Relaxed crystal structures

Sc2Te3 (P21/m), relaxed in r2SCAN+rVV10:
{"group": "P2_1/m", "cell": {"a": 7.165, "b": 4.119, "c": 10.182, "beta": 91.1}, "sites": [["Sc", "2e", 0.5838, 0.75, 0.1489], ["Sc", "2e", 0.2449, 0.75, 0.5008], ["Te", "2e", 0.7536, 0.25, 0.0019], ["Te", "2e", 0.4159, 0.25, 0.3321], ["Te", "2e", 0.0879, 0.25, 0.6651]]}

Sc8GeTe12 (P-3m1), relaxed in r2SCAN+rVV10:
{"group": "P-3m1", "cell": {"a": 8.217, "c": 10.378}, "sites": [["Ge", "1b", 0, 0, 0.5], ["Sc", "6i", 0.1686, 0.8314, 0.1766], ["Sc", "2d", "2/3", "1/3", 0.1716], ["Te", "1a", 0, 0, 0], ["Te", "3e", 0.5, 0, 0], ["Te", "6i", 0.833, 0.167, 0.3316], ["Te", "2d", "1/3", "2/3", 0.3309]]}

Sc18GeTe28 (R3), relaxed in r2SCAN+rVV10:
{"group": "R3", "cell": {"a": 10.914, "c": 41.143}, "sites": [["Ge", "3a", 0, 0, 0.0009], ["Sc", "3a", 0, 0, 0.7476], ["Sc", "9b", 0.8188, 0.7707, 0.0826], ["Sc", "9b", 0.5162, 0.9079, 0.0802], ["Sc", "3a", 0, 0, 0.5003], ["Sc", "9b", 0.4665, 0.0924, 0.1669], ["Sc", "3a", 0, 0, 0.2511], ["Sc", "9b", 0.2845, 0.8569, 0.2522], ["Sc", "9b", 0.7234, 0.1403, 0.2525], ["Te", "3a", 0, 0, 0.3761], ["Te", "9b", 0.1915, 0.2408, 0.0424], ["Te", "9b", 0.4702, 0.0954, 0.0433], ["Te", "3a", 0, 0, 0.1249], ["Te", "9b", 0.2845, 0.855, 0.1259], ["Te", "9b", 0.7105, 0.1402, 0.1263], ["Te", "3a", 0, 0, 0.8741], ["Te", "9b", 0.808, 0.7606, 0.208], ["Te", "9b", 0.5224, 0.9055, 0.2074], ["Te", "3a", 0, 0, 0.6233], ["Te", "9b", 0.1876, 0.2364, 0.2906], ["Te", "9b", 0.4811, 0.097, 0.2906]]}

Sc2Te3 (P21/m), relaxed in PBEsol:
{"group": "P2_1/m", "cell": {"a": 7.072, "b": 4.058, "c": 10.044, "beta": 91.36}, "sites": [["Sc", "2e", 0.5824, 0.75, 0.1501], ["Sc", "2e", 0.2458, 0.75, 0.5033], ["Te", "2e", 0.7581, 0.25, 0.0023], ["Te", "2e", 0.4103, 0.25, 0.3299], ["Te", "2e", 0.0848, 0.25, 0.6686]]}

ZrGeTe (P4/nmm), no spin, relaxed in r2SCAN+rVV10:
{"group": "P4/nmm", "origin": 2, "cell": {"a": 3.763, "c": 9.673}, "sites": [["Ge", "2a", 0.75, 0.25, 0], ["Zr", "2c", 0.25, 0.25, 0.2228], ["Te", "2c", 0.25, 0.25, 0.6449]]}

Sc2Te3 (C2/m), relaxed in r2SCAN+rVV10:
{"group": "C2/m", "cell": {"a": 15.15, "b": 4.123, "c": 9.839, "beta": 104.41}, "sites": [["Sc", "4i", 0.1472, 0, 0.8322], ["Sc", "4i", 0.333, 0, 0.6549], ["Te", "4i", 0.2034, 0, 0.1435], ["Te", "4i", 0.4807, 0, 0.1871], ["Te", "4i", 0.8644, 0, 0.4701]]}

Sc2Te3 (C2/m), no spin, relaxed in r2SCAN+rVV10:
{"group": "C2/m", "cell": {"a": 15.149, "b": 4.123, "c": 9.839, "beta": 104.4}, "sites": [["Sc", "4i", 0.1472, 0, 0.8322], ["Sc", "4i", 0.333, 0, 0.6549], ["Te", "4i", 0.2034, 0, 0.1435], ["Te", "4i", 0.4807, 0, 0.1871], ["Te", "4i", 0.8644, 0, 0.4701]]}

Sc2Te3 (P2/m), relaxed in r2SCAN+rVV10:
{"group": "P2/m", "cell": {"a": 7.104, "b": 12.371, "c": 13.817, "beta": 100.96}, "sites": [["Sc", "1a", 0, 0, 0], ["Sc", "1g", 0.5, 0, 0.5], ["Sc", "2l", 0.5, 0.334, 0.5], ["Sc", "2m", 0.7593, 0, 0.246], ["Sc", "4o", 0.7513, 0.3378, 0.2415], ["Sc", "2n", 0.2496, 0.5, 0.2442], ["Sc", "4o", 0.2544, 0.171, 0.2471], ["Te", "2m", 0.3773, 0, 0.1252], ["Te", "4o", 0.3792, 0.3331, 0.1272], ["Te", "2n", 0.8722, 0.5, 0.1249], ["Te", "4o", 0.8723, 0.1656, 0.1231], ["Te", "2m", 0.1311, 0, 0.3736], ["Te", "4o", 0.129, 0.3328, 0.3748], ["Te", "2n", 0.6359, 0.5, 0.3803], ["Te", "4o", 0.6366, 0.1662, 0.3786]]}

Sc2Te3 (P2/m), no spin, relaxed in r2SCAN+rVV10:
{"group": "P2/m", "cell": {"a": 7.135, "b": 12.371, "c": 13.798, "beta": 100.62}, "sites": [["Sc", "1a", 0, 0, 0], ["Sc", "1f", 0, 0.5, 0.5], ["Sc", "2k", 0, 0.167, 0.5], ["Sc", "2m", 0.7578, 0, 0.2483], ["Sc", "4o", 0.7476, 0.3386, 0.2449], ["Sc", "2n", 0.253, 0.5, 0.2402], ["Sc", "4o", 0.2613, 0.1707, 0.2439], ["Te", "2m", 0.3776, 0, 0.1246], ["Te", "4o", 0.3757, 0.3331, 0.1255], ["Te", "2n", 0.88, 0.5, 0.1264], ["Te", "4o", 0.8816, 0.166, 0.1247], ["Te", "2m", 0.1356, 0, 0.3785], ["Te", "4o", 0.1322, 0.3329, 0.3783], ["Te", "2n", 0.6297, 0.5, 0.3762], ["Te", "4o", 0.6329, 0.1663, 0.373]]}

Sc4GeTe4 (P21/m), relaxed in r2SCAN+rVV10:
{"group": "P2_1/m", "cell": {"a": 16.806, "b": 4.058, "c": 14.364, "beta": 97.68}, "sites": [["Sc", "2e", 0.8886, 0.75, 0.2758], ["Sc", "2e", 0.1131, 0.75, 0.4886], ["Sc", "2e", 0.2949, 0.75, 0.6609], ["Sc", "2e", 0.4982, 0.75, 0.8741], ["Sc", "2e", 0.0924, 0.25, 0.2126], ["Sc", "2e", 0.3061, 0.25, 0.4438], ["Sc", "2e", 0.4941, 0.25, 0.6074], ["Sc", "2e", 0.7075, 0.25, 0.8334], ["Ge", "2e", 0.2012, 0.25, 0.573], ["Ge", "2e", 0.4003, 0.75, 0.5243], ["Te", "2e", 0.7935, 0.25, 0.1817], ["Te", "2e", 0.0048, 0.25, 0.3799], ["Te", "2e", 0.4005, 0.25, 0.7694], ["Te", "2e", 0.5994, 0.25, 0.9743], ["Te", "2e", -0.0072, 0.75, 0.1293], ["Te", "2e", 0.2018, 0.75, 0.3267], ["Te", "2e", 0.6008, 0.75, 0.7225], ["Te", "2e", 0.8019, 0.75, 0.9276]]}
